Relaxed structures from a DFT study of Mn substituting for Ir at the Σ3 (112)[1-10] symmetric tilt grain boundary in CsCl-type IrAl

They can include metastable forms and reference structures, such as a clean host or a free molecule. Learned potentials proposed many of the starting structures, and made any amorphous part.

A slab (Al80Ir79Mn, net moment 4.4 μB), relaxed in r2SCAN with the first 24 atoms held:
160
Lattice="8.4672 5.1851 0 -8.4672 5.1851 0 0 0 36.31" pbc="T T F"
Al -0.002 0.932 17.431
Ir -4.236 3.514 17.407
Ir -0.002 3.514 17.407
Ir 4.231 3.514 17.407
Al -4.236 6.117 17.431
Al -0.002 6.117 17.431
Al 4.231 6.117 17.431
Ir -0.002 8.699 17.407
Ir -2.119 1.817 18.763
Ir 2.114 1.817 18.763
Al -6.353 4.407 18.77
Al -2.119 4.407 18.77
Al 2.114 4.407 18.77
Al 6.348 4.407 18.77
Ir -2.119 7.002 18.763
Ir 2.114 7.002 18.763
Al -0.002 0.924 20.101
Ir -4.236 3.503 20.126
Ir -0.002 3.503 20.126
Ir 4.231 3.503 20.126
Al -4.236 6.109 20.101
Al -0.002 6.109 20.101
Al 4.231 6.109 20.101
Ir -0.002 8.688 20.126
Al 1.882 5.887 6.384
Al 6.579 5.886 6.385
Al -6.325 5.965 6.518
Al -2.147 5.963 6.516
Ir 2.107 3.387 6.65
Ir -2.113 8.568 6.648
Ir -2.186 3.243 6.653
Ir 2.179 8.428 6.652
Mn 4.231 6.909 7.414
Al -0.042 4.242 7.521
Al -4.238 4.352 7.513
Al 0.035 9.426 7.525
Al 4.23 4.187 7.575
Ir 0.031 1.639 7.681
Ir -4.236 6.821 7.696
Ir -0.038 6.822 7.683
Al -2.105 2.575 8.944
Al 2.119 2.582 8.931
Ir 2.155 5.21 8.925
Ir 6.302 5.21 8.924
Al -2.126 7.768 8.931
Al 2.097 7.761 8.942
Ir -6.359 5.157 8.959
Ir -2.115 5.156 8.959
Al -0.011 0.863 10.074
Ir -4.238 3.451 10.134
Al 0.004 6.047 10.075
Al -4.237 6.055 10.086
Al 4.229 6.074 10.069
Ir 0 3.467 10.155
Ir 4.229 3.485 10.156
Ir -0.008 8.653 10.153
Al 2.113 4.337 11.335
Al 6.347 4.337 11.335
Ir -2.123 1.732 11.374
Ir 2.113 1.737 11.369
Al -6.347 4.331 11.351
Al -2.126 4.33 11.352
Ir -2.121 6.922 11.369
Ir 2.115 6.918 11.374
Ir -0.004 0.026 12.582
Al -4.237 2.622 12.553
Al -0.003 2.616 12.555
Al 4.23 2.62 12.558
Ir -4.237 5.217 12.589
Ir -0.003 5.212 12.581
Ir 4.23 5.211 12.588
Al -0.004 7.801 12.555
Ir -2.119 3.484 13.795
Ir 2.111 3.486 13.797
Al -6.354 6.076 13.803
Al -2.12 6.076 13.803
Al 2.115 6.073 13.804
Al 6.346 6.073 13.804
Ir -2.119 8.67 13.796
Ir 2.113 8.67 13.795
Ir -0.004 1.768 14.998
Al -4.237 4.363 15.019
Al -0.002 4.361 15.017
Al 4.23 4.363 15.018
Ir -4.237 6.957 15.002
Ir -0.003 6.953 14.997
Ir 4.23 6.956 14.998
Al -0.004 9.546 15.017
Ir -6.354 5.23 16.247
Ir -2.119 5.23 16.247
Ir 2.114 5.231 16.249
Ir 6.348 5.231 16.248
Al -2.12 2.632 16.272
Al 2.114 2.633 16.271
Al -2.119 7.818 16.271
Al 2.114 7.817 16.272
Al -2.12 2.627 21.268
Al 2.115 2.627 21.269
Ir -6.353 5.228 21.278
Ir -2.119 5.228 21.278
Ir 2.114 5.228 21.278
Ir 6.348 5.228 21.278
Al -2.12 7.812 21.269
Al 2.114 7.812 21.269
Ir -0.003 1.754 22.534
Al -4.237 4.35 22.512
Al -0.003 4.35 22.512
Al 4.23 4.35 22.512
Ir -4.237 6.939 22.534
Ir -0.003 6.939 22.534
Ir 4.23 6.939 22.534
Al -0.004 9.535 22.512
Ir -2.121 3.487 23.723
Ir 2.112 3.487 23.723
Al -6.354 6.07 23.748
Al -2.12 6.07 23.748
Al 2.114 6.07 23.748
Al 6.347 6.07 23.748
Ir -2.121 8.672 23.723
Ir 2.112 8.672 23.723
Ir -0.004 0.002 24.944
Ir -4.238 5.187 24.944
Ir -0.004 5.187 24.944
Ir 4.229 5.187 24.944
Al -4.237 2.6 24.966
Al -0.003 2.6 24.966
Al 4.23 2.6 24.966
Al -0.003 7.785 24.966
Ir -2.121 1.741 26.157
Ir 2.113 1.742 26.157
Al -6.354 4.329 26.24
Al -2.12 4.329 26.24
Al 2.113 4.329 26.24
Al 6.347 4.329 26.24
Ir -2.121 6.926 26.157
Ir 2.113 6.927 26.157
Al -0.003 0.839 27.388
Ir -4.237 3.436 27.35
Ir -0.004 3.436 27.35
Ir 4.23 3.436 27.35
Al -4.236 6.024 27.388
Al -0.003 6.024 27.388
Al 4.231 6.024 27.388
Ir -0.004 8.621 27.35
Ir -6.35 5.107 28.639
Ir -2.116 5.107 28.639
Ir 2.117 5.107 28.639
Ir 6.351 5.107 28.639
Al -2.119 2.564 28.804
Al 2.114 2.564 28.804
Al -2.119 7.749 28.804
Al 2.115 7.749 28.804
Ir -0.001 1.634 29.659
Ir -4.234 6.819 29.659
Ir -0.001 6.819 29.659
Ir 4.233 6.819 29.659
Al -4.233 4.23 29.812
Al 0.001 4.23 29.812
Al 4.234 4.23 29.812
Al 0.001 9.415 29.812
